Relaxed structures: P-6m2 WN(0001) on R-3m Ti5Al2C3(0001)

13 cells of WN(0001) on 12 of Ti5Al2C3(0001), with [52-70] along [10-10]; the film is strained by +3.4% and +3.4% in the plane and −2.3% along its normal. The learned potential PET-MAD placed the film on the substrate, for up to three pairs of terminations. DFT then relaxed up to 6 Å on each side of the interface, with the rest of the substrate held and the rest of the film rigid, and the same atoms of each slab alone.

The interface (24 Al, 36 C, 52 N, 60 Ti and 52 W atoms), relaxed in r2SCAN+rVV10:
224
Lattice="0 10.6034 0 -9.1828 -5.3017 0 0 0 38.4" pbc="T T F"
Al -9.177 -1.769 6.634
Al -6.116 -1.769 6.634
Al -7.647 0.882 6.634
Al -4.586 0.882 6.634
Al -1.525 0.882 6.634
Al -9.177 3.532 6.634
Al -6.116 3.533 6.634
Al -3.055 3.533 6.634
Al -7.647 6.183 6.634
Al -4.586 6.183 6.634
Al -1.525 6.183 6.634
Al -3.055 8.834 6.634
Ti -7.652 -2.651 8.863
Ti -9.182 -0.001 8.863
Ti -6.121 -0.001 8.863
Ti -3.06 -0.001 8.863
Ti -7.652 2.65 8.863
Ti -4.59 2.65 8.863
Ti -1.53 2.65 8.863
Ti -9.182 5.301 8.863
Ti -6.121 5.301 8.863
Ti -3.06 5.301 8.863
Ti -4.59 7.952 8.863
Ti -1.53 7.952 8.863
C -9.182 -3.535 10.024
C -7.651 -0.885 10.024
C -4.59 -0.884 10.024
C -9.182 1.766 10.024
C -6.121 1.766 10.024
C -3.06 1.766 10.024
C -7.651 4.417 10.024
C -4.59 4.417 10.024
C -1.53 4.417 10.024
C -6.121 7.068 10.024
C -3.06 7.068 10.024
C -1.53 9.719 10.024
Ti -6.121 -1.768 11.167
Ti -7.652 0.883 11.167
Ti -4.591 0.883 11.167
Ti -1.53 0.883 11.167
Ti -6.121 3.534 11.167
Ti -3.06 3.534 11.167
Ti 0.001 3.534 11.167
Ti -7.652 6.185 11.167
Ti -4.591 6.185 11.167
Ti -1.53 6.185 11.167
Ti -3.06 8.835 11.167
Ti 0.001 8.836 11.167
Al -7.652 -2.651 13.416
Al -4.591 -2.651 13.416
Al -6.122 0 13.416
Al -3.061 0 13.416
Al 0 0 13.416
Al -7.652 2.651 13.416
Al -4.591 2.651 13.416
Al -1.53 2.651 13.416
Al -6.122 5.302 13.416
Al -3.061 5.302 13.416
Al 0 5.302 13.416
Al -1.53 7.953 13.416
Ti -7.652 -4.418 15.699
Ti -6.122 -1.767 15.699
Ti -3.061 -1.767 15.699
Ti -7.652 0.884 15.699
Ti -4.591 0.884 15.699
Ti -1.53 0.884 15.699
Ti -6.122 3.534 15.699
Ti -3.061 3.534 15.699
Ti 0 3.534 15.699
Ti -4.591 6.185 15.699
Ti -1.53 6.185 15.699
Ti 0 8.836 15.699
C -6.122 -3.528 16.778
C -7.659 -0.883 16.771
C -4.594 -0.885 16.781
C -1.534 -0.88 16.775
C -6.123 1.765 16.774
C -3.061 1.765 16.769
C -0.003 1.772 16.767
C -7.655 4.425 16.774
C -4.591 4.418 16.773
C -1.536 4.418 16.767
C -3.067 7.071 16.781
C -0.009 7.069 16.773
Ti -4.574 2.64 18.048
Ti -7.662 2.652 18.031
Ti -6.11 5.319 18.049
Ti -7.659 -2.647 18.074
Ti -4.59 -2.65 18.066
Ti -6.126 -0.022 18.056
Ti -3.062 -0.004 18.071
Ti -0.007 0.025 18.058
Ti -1.528 2.651 18.084
Ti -3.054 5.302 18.068
Ti -0.019 5.293 18.063
Ti -1.549 7.963 18.06
C -7.68 0.863 19.344
C -1.539 0.922 19.35
C -6.105 3.53 19.332
C -3.029 3.528 19.342
C -0.017 3.521 19.327
C -0.009 8.875 19.346
C -7.657 -4.41 19.356
C -6.158 -1.785 19.383
C -3.058 -1.742 19.391
C -4.607 0.877 19.362
C -4.563 6.166 19.379
C -1.519 6.185 19.369
Ti -6.141 1.76 20.336
Ti -7.635 4.419 20.344
Ti -7.697 -0.877 20.432
Ti -1.52 -0.842 20.431
Ti -4.579 4.393 20.386
Ti -6.089 7.066 20.449
Ti -0.013 7.103 20.376
Ti -9.163 -3.523 20.481
Ti -4.619 -0.916 20.461
Ti -3.086 1.741 20.451
Ti -1.536 4.422 20.479
Ti -3.059 7.092 20.468
N -4.506 7.842 22.041
N -7.343 -3.567 22.143
N -6.539 -0.698 22.145
N -3.717 0.088 22.115
N -0.929 0.823 22.128
N -3.096 2.942 22.15
N -0.23 3.757 22.107
N -2.408 5.748 22.112
N -1.653 8.547 22.123
N -8.695 1.266 22.226
N -5.255 5.004 22.186
N -5.874 2.133 22.253
N -8.034 4.116 22.25
W -8.485 -4.818 23.396
W -7.767 -1.947 23.371
W -4.924 -1.141 23.363
W -2.114 -0.367 23.368
W -7.057 0.884 23.416
W -4.223 1.696 23.399
W -1.418 2.507 23.363
W -6.368 3.746 23.428
W -3.562 4.56 23.38
W -0.733 5.359 23.383
W -5.679 6.624 23.376
W -2.848 7.387 23.358
W -0.015 8.202 23.415
N -7.309 -3.577 24.788
N -6.587 -0.749 24.789
N -3.757 0.053 24.782
N -0.951 0.878 24.786
N -8.735 1.275 24.819
N -5.883 2.103 24.829
N -3.059 2.917 24.792
N -0.251 3.735 24.779
N -8.023 4.149 24.826
N -5.192 4.982 24.8
N -2.385 5.772 24.778
N -4.481 7.825 24.764
N -1.675 8.614 24.784
W -8.492 -4.835 26.208
W -7.782 -1.983 26.198
W -4.956 -1.172 26.2
W -2.134 -0.355 26.2
W -7.072 0.864 26.214
W -4.243 1.685 26.208
W -1.423 2.501 26.192
W -6.37 3.731 26.216
W -3.543 4.545 26.201
W -0.722 5.354 26.201
W -5.661 6.587 26.202
W -2.844 7.401 26.198
W -0.023 8.207 26.213
N -7.319 -3.629 27.571
N -6.613 -0.774 27.571
N -3.788 0.041 27.571
N -0.962 0.857 27.571
N -8.732 1.265 27.571
N -5.907 2.08 27.571
N -3.081 2.896 27.571
N -0.256 3.712 27.571
N -8.026 4.119 27.571
N -5.2 4.935 27.571
N -2.375 5.751 27.571
N -4.494 7.79 27.571
N -1.669 8.606 27.571
W -8.507 -4.858 29.035
W -7.801 -2.003 29.035
W -4.975 -1.187 29.035
W -2.15 -0.372 29.035
W -7.094 0.852 29.035
W -4.269 1.667 29.035
W -1.443 2.483 29.035
W -6.388 3.707 29.035
W -3.562 4.522 29.035
W -0.737 5.338 29.035
W -5.681 6.561 29.035
W -2.856 7.377 29.035
W -0.03 8.193 29.035
N -7.33 -3.636 30.346
N -6.624 -0.781 30.346
N -3.799 0.035 30.346
N -0.973 0.85 30.346
N -8.743 1.258 30.346
N -5.918 2.074 30.346
N -3.092 2.889 30.346
N -0.267 3.705 30.346
N -8.037 4.113 30.346
N -5.211 4.929 30.346
N -2.386 5.744 30.346
N -4.505 7.783 30.346
N -1.679 8.599 30.346
W -8.511 -4.856 31.771
W -7.805 -2.001 31.771
W -4.979 -1.186 31.771
W -2.154 -0.37 31.771
W -7.098 0.853 31.771
W -4.273 1.669 31.771
W -1.448 2.485 31.771
W -6.392 3.708 31.771
W -3.567 4.524 31.771
W -0.741 5.339 31.771
W -5.686 6.563 31.771
W -2.86 7.379 31.771
W -0.035 8.194 31.771

The strained slab of P-6m2 WN(0001) alone (52 N and 52 W atoms), relaxed in r2SCAN+rVV10:
104
Lattice="0 10.6034 0 -9.1828 -5.3017 0 0 0 23.04" pbc="T T F"
N -3.739 0.111 6.742
N -1.022 0.901 6.737
N -5.951 2.119 6.706
N -3.066 2.862 6.743
N -0.223 3.765 6.714
N -1.658 8.579 6.705
N -7.326 -3.603 6.774
N -6.592 -0.75 6.787
N -8.732 1.284 6.785
N -8.037 4.16 6.785
N -5.2 4.96 6.773
N -2.387 5.754 6.785
N -4.49 7.822 6.773
W -2.096 -0.478 7.568
W -4.397 1.732 7.574
W -1.341 2.606 7.581
W -5.673 6.597 7.831
W -8.496 -4.821 7.908
W -7.723 -1.971 7.87
W -4.958 -1.158 7.903
W -7.127 0.85 7.892
W -9.155 2.895 7.894
W -6.419 3.801 7.866
W -3.566 4.549 7.909
W -0.738 5.415 7.888
W -2.88 7.341 7.863
N -1.671 8.618 9.349
N -7.316 -3.588 9.381
N -6.595 -0.738 9.371
N -3.815 0.038 9.444
N -0.923 0.877 9.438
N -8.733 1.286 9.361
N -5.914 2.116 9.351
N -3.093 2.961 9.441
N -0.243 3.744 9.355
N -8.039 4.152 9.369
N -5.214 4.965 9.385
N -2.378 5.759 9.371
N -4.482 7.811 9.381
W -8.5 -4.82 10.733
W -7.791 -1.966 10.72
W -4.955 -1.155 10.735
W -2.136 -0.345 10.684
W -7.074 0.894 10.726
W -4.259 1.701 10.684
W -1.426 2.518 10.688
W -6.38 3.731 10.717
W -3.554 4.547 10.735
W -0.721 5.357 10.728
W -5.67 6.596 10.713
W -2.835 7.407 10.717
W -0.032 8.225 10.726
N -7.314 -3.607 12.091
N -6.608 -0.753 12.091
N -3.782 0.063 12.091
N -0.957 0.879 12.091
N -8.727 1.286 12.091
N -5.902 2.102 12.091
N -3.076 2.918 12.091
N -0.251 3.733 12.091
N -8.021 4.141 12.091
N -5.195 4.957 12.091
N -2.37 5.773 12.091
N -4.489 7.812 12.091
N -1.663 8.627 12.091
W -8.502 -4.836 13.554
W -7.795 -1.981 13.554
W -4.97 -1.165 13.554
W -2.144 -0.35 13.554
W -7.089 0.874 13.554
W -4.263 1.689 13.554
W -1.438 2.505 13.554
W -6.383 3.728 13.554
W -3.557 4.544 13.554
W -0.732 5.36 13.554
W -5.676 6.583 13.554
W -2.851 7.399 13.554
W -0.025 8.214 13.554
N -7.325 -3.614 14.866
N -6.619 -0.759 14.866
N -3.793 0.057 14.866
N -0.968 0.872 14.866
N -8.738 1.28 14.866
N -5.912 2.096 14.866
N -3.087 2.911 14.866
N -0.262 3.727 14.866
N -8.032 4.135 14.866
N -5.206 4.95 14.866
N -2.381 5.766 14.866
N -4.5 7.805 14.866
N -1.674 8.621 14.866
W -8.506 -4.834 16.291
W -7.8 -1.98 16.291
W -4.974 -1.164 16.291
W -2.149 -0.348 16.291
W -7.093 0.875 16.291
W -4.268 1.691 16.291
W -1.442 2.506 16.291
W -6.387 3.73 16.291
W -3.561 4.546 16.291
W -0.736 5.361 16.291
W -5.681 6.585 16.291
W -2.855 7.4 16.291
W -0.03 8.216 16.291

The interface (24 Al, 36 C, 52 N, 60 Ti and 52 W atoms), relaxed in r2SCAN+rVV10:
224
Lattice="0 10.6034 0 -9.1828 -5.3017 0 0 0 40.32" pbc="T T F"
Al -9.177 -1.769 7.256
Al -6.116 -1.769 7.256
Al -7.647 0.882 7.256
Al -4.586 0.882 7.256
Al -1.525 0.882 7.256
Al -9.177 3.532 7.256
Al -6.116 3.533 7.256
Al -3.055 3.533 7.256
Al -7.647 6.183 7.256
Al -4.586 6.183 7.256
Al -1.525 6.183 7.256
Al -3.055 8.834 7.256
Ti -7.652 -2.651 9.486
Ti -9.182 -0.001 9.486
Ti -6.121 -0.001 9.486
Ti -3.06 -0.001 9.486
Ti -7.652 2.65 9.486
Ti -4.59 2.65 9.486
Ti -1.53 2.65 9.486
Ti -9.182 5.301 9.486
Ti -6.121 5.301 9.486
Ti -3.06 5.301 9.486
Ti -4.59 7.952 9.486
Ti -1.53 7.952 9.486
C -9.182 -3.535 10.646
C -7.651 -0.885 10.646
C -4.59 -0.884 10.646
C -9.182 1.766 10.646
C -6.121 1.766 10.646
C -3.06 1.766 10.646
C -7.651 4.417 10.646
C -4.59 4.417 10.646
C -1.53 4.417 10.646
C -6.121 7.068 10.646
C -3.06 7.068 10.646
C -1.53 9.719 10.646
Ti -6.121 -1.768 11.79
Ti -7.652 0.883 11.79
Ti -4.591 0.883 11.79
Ti -1.53 0.883 11.79
Ti -6.121 3.534 11.79
Ti -3.06 3.534 11.79
Ti 0.001 3.534 11.79
Ti -7.652 6.185 11.79
Ti -4.591 6.185 11.79
Ti -1.53 6.185 11.79
Ti -3.06 8.835 11.79
Ti 0.001 8.836 11.79
Al -7.652 -2.651 14.039
Al -4.591 -2.651 14.039
Al -6.122 0 14.039
Al -3.061 0 14.039
Al 0 0 14.039
Al -7.652 2.651 14.039
Al -4.591 2.651 14.039
Al -1.53 2.651 14.039
Al -6.122 5.302 14.039
Al -3.061 5.302 14.039
Al 0 5.302 14.039
Al -1.53 7.953 14.039
Ti -7.652 -4.418 16.322
Ti -6.122 -1.767 16.322
Ti -3.061 -1.767 16.322
Ti -7.652 0.884 16.322
Ti -4.591 0.884 16.322
Ti -1.53 0.884 16.322
Ti -6.122 3.534 16.322
Ti -3.061 3.534 16.322
Ti 0 3.534 16.322
Ti -4.591 6.185 16.322
Ti -1.53 6.185 16.322
Ti 0 8.836 16.322
C -6.122 -3.531 17.392
C -7.659 -0.88 17.393
C -4.599 -0.878 17.399
C -1.536 -0.882 17.401
C -6.127 1.775 17.403
C -3.068 1.765 17.403
C -0.003 1.766 17.393
C -7.65 4.422 17.401
C -4.589 4.419 17.404
C -1.535 4.415 17.401
C -3.062 7.068 17.401
C -0.002 7.074 17.401
Ti -7.655 -2.651 18.7
Ti -4.592 -2.646 18.699
Ti -6.144 0.006 18.702
Ti -3.082 -0.012 18.699
Ti -0.002 0 18.701
Ti -1.529 2.636 18.701
Ti -7.659 2.675 18.699
Ti -4.595 2.654 18.71
Ti -6.111 5.316 18.703
Ti -3.043 5.296 18.7
Ti -0.006 5.301 18.7
Ti -1.533 7.953 18.694
C -6.154 -1.761 19.949
C -7.635 -4.395 19.954
C -9.177 -1.796 19.952
C -3.088 -1.77 19.974
C -7.684 0.9 19.969
C -4.655 0.884 19.995
C -1.535 0.852 19.971
C -3.035 3.487 19.999
C -9.178 3.559 19.974
C -6.097 3.587 19.998
C -4.567 6.205 19.969
C -1.516 6.169 19.975
Ti -9.18 -3.571 21.093
Ti -6.097 -3.502 21.093
Ti -7.692 -0.874 21.09
Ti -4.676 -0.896 21.096
Ti -3.092 1.652 21.071
Ti -6.223 1.846 21.074
Ti -1.48 4.359 21.098
Ti -7.629 4.494 21.096
Ti -4.481 4.466 21.075
Ti -3.023 7.079 21.092
Ti -0.029 7.103 21.089
Ti -1.55 9.683 21.087
W -6.41 -1.476 23.509
W -3.472 -0.617 23.508
W -0.81 0.226 23.498
W -8.572 0.577 23.494
W -0.121 3.131 23.513
W -7.963 3.305 23.512
W -2.337 5.226 23.516
W -7.258 6.276 23.517
W -4.392 7.126 23.497
W -1.53 7.944 23.485
W -5.635 1.323 23.563
W -2.898 2.361 23.572
W -5.206 4.219 23.569
N -8.861 -3.819 24.938
N -6.043 -3.118 24.93
N -8.058 -1.04 24.93
N -2.449 0.676 24.933
N -7.347 1.752 24.918
N -6.839 4.66 24.946
N -3.983 5.473 24.919
N -1.041 6.321 24.908
N -3.178 8.325 24.913
N -0.372 9.172 24.908
N -5.223 -0.315 24.956
N -4.588 2.638 24.956
N -1.725 3.572 24.962
W -6.46 -1.471 26.287
W -3.622 -0.636 26.288
W -0.834 0.215 26.276
W -8.568 0.594 26.272
W -5.744 1.38 26.278
W -2.933 2.28 26.276
W -0.102 3.082 26.29
W -7.911 3.431 26.282
W -5.102 4.263 26.275
W -2.235 5.126 26.288
W -7.214 6.312 26.283
W -4.37 7.105 26.276
W -1.525 7.943 26.291
N -8.821 -3.884 27.698
N -5.991 -3.077 27.697
N -8.105 -1.023 27.694
N -5.279 -0.218 27.703
N -2.456 0.616 27.698
N -7.395 1.815 27.695
N -4.579 2.64 27.705
N -1.756 3.464 27.702
N -6.704 4.677 27.703
N -3.883 5.49 27.697
N -1.037 6.311 27.692
N -3.172 8.344 27.692
N -0.341 9.172 27.691
W -6.454 -1.432 29.093
W -3.629 -0.616 29.093
W -0.803 0.2 29.093
W -8.574 0.607 29.093
W -5.748 1.423 29.093
W -2.923 2.239 29.093
W -0.097 3.054 29.093
W -7.867 3.462 29.093
W -5.042 4.278 29.093
W -2.216 5.093 29.093
W -7.161 6.317 29.093
W -4.335 7.133 29.093
W -1.51 7.948 29.093
N -8.81 -3.88 30.409
N -5.984 -3.064 30.409
N -8.104 -1.025 30.409
N -5.278 -0.21 30.409
N -2.453 0.606 30.409
N -7.397 1.83 30.409
N -4.572 2.645 30.409
N -1.746 3.461 30.409
N -6.691 4.684 30.409
N -3.865 5.5 30.409
N -1.04 6.316 30.409
N -3.159 8.355 30.409
N -0.333 9.17 30.409
W -6.462 -1.437 31.975
W -3.636 -0.621 31.975
W -0.81 0.194 31.975
W -8.581 0.602 31.975
W -5.755 1.418 31.975
W -2.93 2.233 31.975
W -0.104 3.049 31.975
W -7.874 3.457 31.975
W -5.049 4.272 31.975
W -2.223 5.088 31.975
W -7.168 6.312 31.975
W -4.342 7.127 31.975
W -1.517 7.943 31.975
N -8.818 -3.887 33.047
N -5.993 -3.072 33.047
N -8.112 -1.032 33.047
N -5.286 -0.217 33.047
N -2.461 0.599 33.047
N -7.405 1.822 33.047
N -4.58 2.638 33.047
N -1.754 3.454 33.047
N -6.699 4.677 33.047
N -3.873 5.493 33.047
N -1.048 6.308 33.047
N -3.167 8.348 33.047
N -0.342 9.163 33.047

The strained slab of P-6m2 WN(0001) alone (52 N and 52 W atoms), relaxed in r2SCAN+rVV10:
104
Lattice="0 10.6034 0 -9.1828 -5.3017 0 0 0 23.04" pbc="T T F"
W -6.497 -1.437 6.789
W -3.669 -0.622 6.789
W -0.844 0.194 6.789
W -8.615 0.602 6.789
W -5.789 1.416 6.789
W -2.964 2.233 6.789
W -0.138 3.049 6.789
W -7.909 3.456 6.789
W -5.083 4.272 6.789
W -2.257 5.087 6.789
W -7.202 6.311 6.788
W -4.377 7.127 6.789
W -1.55 7.943 6.789
N -8.852 -3.893 8.151
N -6.027 -3.078 8.151
N -8.146 -1.038 8.151
N -5.32 -0.223 8.151
N -2.495 0.593 8.15
N -7.439 1.816 8.151
N -4.614 2.632 8.151
N -1.788 3.447 8.151
N -6.733 4.671 8.151
N -3.908 5.487 8.15
N -1.082 6.302 8.151
N -3.201 8.341 8.151
N -0.376 9.157 8.15
W -6.488 -1.435 9.508
W -3.663 -0.62 9.508
W -0.837 0.196 9.509
W -8.607 0.604 9.508
W -5.782 1.42 9.508
W -2.956 2.235 9.509
W -0.131 3.051 9.509
W -7.901 3.459 9.509
W -5.075 4.274 9.508
W -2.25 5.09 9.508
W -7.194 6.313 9.509
W -4.369 7.129 9.508
W -1.543 7.945 9.509
N -8.838 -3.899 10.94
N -6.013 -3.083 10.94
N -8.132 -1.044 10.94
N -5.306 -0.228 10.94
N -2.481 0.587 10.94
N -7.425 1.811 10.94
N -4.6 2.626 10.94
N -1.774 3.442 10.94
N -6.719 4.666 10.94
N -3.893 5.481 10.94
N -1.068 6.297 10.94
N -3.187 8.336 10.94
N -0.362 9.152 10.94
W -6.487 -1.447 12.333
W -3.661 -0.631 12.333
W -0.836 0.185 12.333
W -8.606 0.593 12.333
W -5.78 1.408 12.333
W -2.955 2.224 12.333
W -0.129 3.04 12.333
W -7.899 3.447 12.333
W -5.074 4.263 12.333
W -2.248 5.079 12.333
W -7.193 6.302 12.333
W -4.367 7.118 12.333
W -1.542 7.934 12.333
N -8.842 -3.895 13.65
N -6.016 -3.079 13.65
N -8.136 -1.04 13.65
N -5.31 -0.224 13.65
N -2.485 0.591 13.65
N -7.429 1.815 13.65
N -4.604 2.631 13.65
N -1.778 3.446 13.65
N -6.723 4.67 13.65
N -3.897 5.485 13.65
N -1.072 6.301 13.65
N -3.191 8.34 13.65
N -0.365 9.156 13.65
W -6.494 -1.452 15.215
W -3.668 -0.636 15.215
W -0.843 0.179 15.215
W -8.613 0.587 15.215
W -5.787 1.403 15.215
W -2.962 2.219 15.215
W -0.136 3.034 15.215
W -7.906 3.442 15.215
W -5.081 4.258 15.215
W -2.255 5.073 15.215
W -7.2 6.297 15.215
W -4.375 7.112 15.215
W -1.549 7.928 15.215
N -8.85 -3.902 16.288
N -6.025 -3.086 16.288
N -8.144 -1.047 16.288
N -5.318 -0.232 16.288
N -2.493 0.584 16.288
N -7.437 1.808 16.288
N -4.612 2.623 16.288
N -1.786 3.439 16.288
N -6.731 4.662 16.288
N -3.906 5.478 16.288
N -1.08 6.294 16.288
N -3.199 8.333 16.288
N -0.374 9.149 16.288

The interface (24 Al, 36 C, 52 N, 60 Ti and 52 W atoms), relaxed in r2SCAN+rVV10:
224
Lattice="0 10.6034 0 -9.1828 -5.3017 0 0 0 40.32" pbc="T T F"
Ti -6.123 -3.534 7.371
Ti -7.654 -0.883 7.371
Ti -4.593 -0.883 7.371
Ti -1.532 -0.883 7.371
Ti -6.123 1.768 7.371
Ti -3.062 1.768 7.371
Ti -0.001 1.768 7.371
Ti -7.654 4.419 7.371
Ti -4.593 4.419 7.371
Ti -1.532 4.419 7.371
Ti -3.062 7.07 7.371
Ti -0.001 7.07 7.371
C -7.652 -2.651 8.416
C -4.591 -2.651 8.416
C -6.122 0 8.416
C -3.061 0 8.416
C 0 0 8.416
C -7.652 2.651 8.416
C -4.591 2.651 8.416
C -1.531 2.651 8.416
C -6.122 5.302 8.416
C -3.061 5.302 8.416
C 0 5.302 8.416
C -1.531 7.953 8.416
Ti -7.654 -4.417 9.735
Ti -6.124 -1.766 9.735
Ti -3.063 -1.766 9.735
Ti -7.654 0.885 9.735
Ti -4.593 0.885 9.735
Ti -1.532 0.885 9.735
Ti -6.124 3.536 9.735
Ti -3.063 3.536 9.735
Ti -0.002 3.536 9.735
Ti -4.593 6.187 9.735
Ti -1.532 6.187 9.735
Ti -0.002 8.838 9.735
C -9.182 -3.534 11.015
C -6.121 -3.534 11.015
C -7.651 -0.883 11.015
C -4.59 -0.883 11.015
C -1.53 -0.883 11.015
C -9.182 1.767 11.015
C -6.121 1.767 11.015
C -3.06 1.767 11.015
C -7.651 4.418 11.015
C -4.59 4.418 11.015
C -1.53 4.418 11.015
C -3.06 7.069 11.015
Ti -7.652 -2.651 12.09
Ti -4.591 -2.651 12.09
Ti -6.122 0 12.09
Ti -3.061 0 12.09
Ti 0 0 12.09
Ti -7.652 2.651 12.09
Ti -4.591 2.651 12.09
Ti -1.53 2.651 12.09
Ti -6.122 5.302 12.09
Ti -3.061 5.302 12.09
Ti 0 5.302 12.09
Ti -1.53 7.953 12.09
Al -7.652 -4.418 14.373
Al -6.122 -1.767 14.373
Al -3.061 -1.767 14.373
Al -7.652 0.884 14.373
Al -4.591 0.884 14.373
Al -1.53 0.884 14.373
Al -6.122 3.534 14.373
Al -3.061 3.534 14.373
Al 0 3.534 14.373
Al -4.591 6.185 14.373
Al -1.53 6.185 14.373
Al 0 8.836 14.373
Ti -7.643 -2.625 16.641
Ti -3.057 -0.006 16.624
Ti -4.619 2.642 16.645
Ti -1.534 2.651 16.623
Ti -9.177 5.301 16.625
Ti -6.131 5.31 16.627
Ti -3.067 5.286 16.628
Ti -1.509 7.927 16.645
Ti -4.577 7.952 16.627
Ti -9.171 -0.005 16.669
Ti -6.123 0.009 16.67
Ti -7.658 2.64 16.672
C -9.18 -3.531 17.747
C -6.106 -3.515 17.757
C -7.644 -0.877 17.837
C -4.553 -0.878 17.78
C -9.175 1.752 17.842
C -6.132 1.763 17.843
C -3.062 1.764 17.751
C -7.675 4.439 17.782
C -4.616 4.419 17.76
C -1.539 4.383 17.776
C -3.049 7.043 17.763
C -1.521 9.711 17.751
Ti -7.631 -4.365 18.898
Ti -6.05 -1.755 18.922
Ti -4.543 0.894 18.936
Ti -1.527 0.881 18.875
Ti -3.117 3.529 18.9
Ti -0.01 3.492 18.928
Ti -6.168 3.589 18.927
Ti -1.557 6.112 18.925
Ti -4.596 6.186 18.912
Ti -3.023 8.79 18.901
Ti -0.027 8.857 18.936
Ti -7.651 0.875 19.011
Al -9.089 -4.407 21.244
Al -2.351 -0.512 21.249
Al -2.343 2.3 21.245
Al -3.264 5.161 21.224
Al -6.182 5.531 21.223
Al -4.391 7.891 21.22
Al -7.416 -2.23 21.263
Al -5.687 -0.097 21.265
Al -5.041 2.655 21.26
Al -7.737 3.017 21.267
Al -0.367 4.947 21.272
Al -1.318 7.541 21.268
W -7.462 -3.736 23.405
W -5.443 -1.58 23.433
W -3.31 0.592 23.438
W -3.765 3.414 23.41
W -6.644 4.079 23.436
W -1.761 5.523 23.44
W -4.613 6.208 23.409
W -2.616 8.354 23.405
W -8.126 -0.724 23.461
W -6.058 1.333 23.453
W -8.863 2.117 23.459
W -0.96 2.598 23.453
W -0.393 10.175 23.461
N -9.075 -4.041 24.833
N -2.098 -0.694 24.825
N -4.908 0.066 24.835
N -2.682 2.168 24.825
N -8.337 3.731 24.843
N -0.614 4.235 24.839
N -4.197 7.838 24.844
N -7.011 -2.021 24.86
N -7.69 0.908 24.867
N -5.482 2.94 24.861
N -3.421 5.021 24.854
N -6.24 5.757 24.857
N -1.365 7.095 24.865
W -7.44 -3.614 26.221
W -5.352 -1.553 26.224
W -8.15 -0.719 26.23
W -3.217 0.513 26.199
W -6.034 1.308 26.226
W -8.857 2.13 26.235
W -1.067 2.535 26.198
W -3.881 3.365 26.222
W -6.709 4.154 26.227
W -1.796 5.427 26.229
W -4.618 6.206 26.227
W -2.525 8.269 26.221
W -0.393 10.281 26.2
N -9.108 -3.991 27.618
N -6.988 -1.948 27.621
N -2.034 -0.717 27.617
N -4.851 0.092 27.621
N -7.685 0.911 27.624
N -2.736 2.125 27.614
N -5.568 2.94 27.626
N -8.401 3.773 27.622
N -0.629 4.162 27.619
N -3.442 4.989 27.631
N -6.272 5.793 27.631
N -1.329 7.029 27.632
N -4.162 7.841 27.631
W -7.455 -3.578 29.018
W -5.336 -1.539 29.018
W -8.162 -0.723 29.018
W -3.217 0.501 29.018
W -6.043 1.316 29.018
W -8.868 2.132 29.018
W -1.098 2.54 29.018
W -3.924 3.355 29.018
W -6.749 4.171 29.018
W -1.804 5.394 29.018
W -4.63 6.21 29.018
W -2.511 8.249 29.018
W -0.392 10.288 29.018
N -9.102 -3.985 30.334
N -6.983 -1.946 30.334
N -2.038 -0.723 30.334
N -4.864 0.093 30.334
N -7.689 0.908 30.334
N -2.745 2.132 30.334
N -5.57 2.947 30.334
N -8.396 3.763 30.334
N -0.626 4.171 30.334
N -3.451 4.987 30.334
N -6.277 5.802 30.334
N -1.332 7.026 30.334
N -4.157 7.841 30.334
W -7.447 -3.574 31.9
W -5.328 -1.535 31.9
W -8.154 -0.72 31.9
W -3.209 0.504 31.9
W -6.035 1.32 31.9
W -8.86 2.135 31.9
W -1.09 2.543 31.9
W -3.915 3.359 31.9
W -6.741 4.174 31.9
W -1.796 5.398 31.9
W -4.622 6.213 31.9
W -2.503 8.253 31.9
W -0.384 10.292 31.9
N -9.092 -3.982 32.972
N -6.973 -1.943 32.972
N -2.028 -0.719 32.972
N -4.854 0.096 32.972
N -7.679 0.912 32.972
N -2.734 2.135 32.972
N -5.56 2.951 32.972
N -8.385 3.767 32.972
N -0.615 4.175 32.972
N -3.441 4.99 32.972
N -6.266 5.806 32.972
N -1.322 7.029 32.972
N -4.147 7.845 32.972
